Relaxed structures: In0.5Ga0.5As/Al0.5Ga0.5As on Al0.5Ga0.5As(001)

Each layer is strained to the substrate's lattice, and an alloy is one quasirandom cell.

A superlattice of the two layers (Al12As48Ga24In12), relaxed in r2SCAN:
96
Lattice="8.0016 0 0 0 8.0016 0 0 0 35.1912" pbc="T T T"
Ga 4.015 4.013 0.709
Ga 7.977 4.02 0.706
Ga 4.025 7.982 0.724
In 7.979 7.992 0.774
As 1.996 4.007 2.074
As 2.122 0.006 2.208
As 5.993 4.072 2.158
As 5.88 7.917 2.294
Ga 5.954 5.952 3.726
In 5.962 2.037 3.782
In 2.052 2.051 3.776
In 2.036 5.962 3.772
As 7.88 5.995 5.2
As 0.009 1.991 5.342
As 4.114 5.896 5.331
As 4.005 2.11 5.474
Ga 4.047 4.048 6.915
In 7.965 4.039 6.901
In 7.952 7.949 6.91
In 4.037 7.962 6.913
As 2.106 4.107 8.369
As 5.903 4.007 8.49
As 1.995 7.891 8.492
As 5.994 0.008 8.613
In 2.036 2.037 9.943
Ga 2.043 5.958 9.939
Ga 5.97 5.97 9.947
Ga 5.958 2.045 9.962
As 0.004 5.894 11.291
As 7.896 2.118 11.406
As 4.008 5.993 11.416
As 4.101 1.999 11.532
In 7.968 7.968 12.846
Ga 4.033 4.034 12.891
Ga 7.957 4.048 12.871
Ga 4.048 7.958 12.89
As 1.989 4.008 14.222
As 2.092 0.003 14.306
As 6 4.114 14.357
As 5.924 7.886 14.44
In 2.017 2.03 15.897
In 5.99 2.021 15.9
In 2.011 5.98 15.9
Ga 5.982 5.977 15.944
As 7.917 5.998 17.44
As 0.002 1.999 17.523
As 4.077 5.984 17.471
As 4.003 2.019 17.551
Ga 4.016 4.021 18.925
Ga 7.986 4.017 18.889
Ga 4.016 7.985 18.895
Al 7.986 7.98 18.881
As 1.992 4.019 20.307
As 6.009 4.001 20.339
As 1.995 7.98 20.292
As 6.007 8 20.325
Al 1.998 1.997 21.699
Al 6.002 1.997 21.74
Al 1.998 6.002 21.732
Ga 6.002 6.002 21.744
As 0.01 1.998 23.139
As 3.991 1.997 23.134
As 3.997 6.005 23.149
As 0.005 6.004 23.154
Al 0.002 0.002 24.561
Al 4 0.002 24.563
Al 0.003 3.999 24.555
Ga 4 4 24.558
As 1.999 0.002 25.972
As 6.004 0.002 25.969
As 1.999 3.998 25.975
As 6.004 3.998 25.972
Al 1.999 1.999 27.386
Ga 6.001 1.999 27.392
Ga 2 6.001 27.388
Ga 6.002 6.002 27.389
As 0.003 1.998 28.805
As 3.998 1.992 28.794
As 0.002 6.004 28.808
As 3.999 6.009 28.798
Al 0.003 0.002 30.225
Ga 4.001 0.002 30.225
Ga 0.002 4 30.217
Ga 4.001 3.999 30.188
As 6.004 0.003 31.637
As 2.021 3.992 31.621
As 5.983 3.996 31.608
As 1.999 0.009 31.651
Al 5.985 2.012 33.04
Al 2.017 5.988 33.03
Ga 5.984 5.987 33.028
Al 2.019 2.013 33.07
As 7.985 2.081 34.425
As 8.001 5.929 34.396
As 4.021 1.995 34.499
As 4.002 6.001 34.467
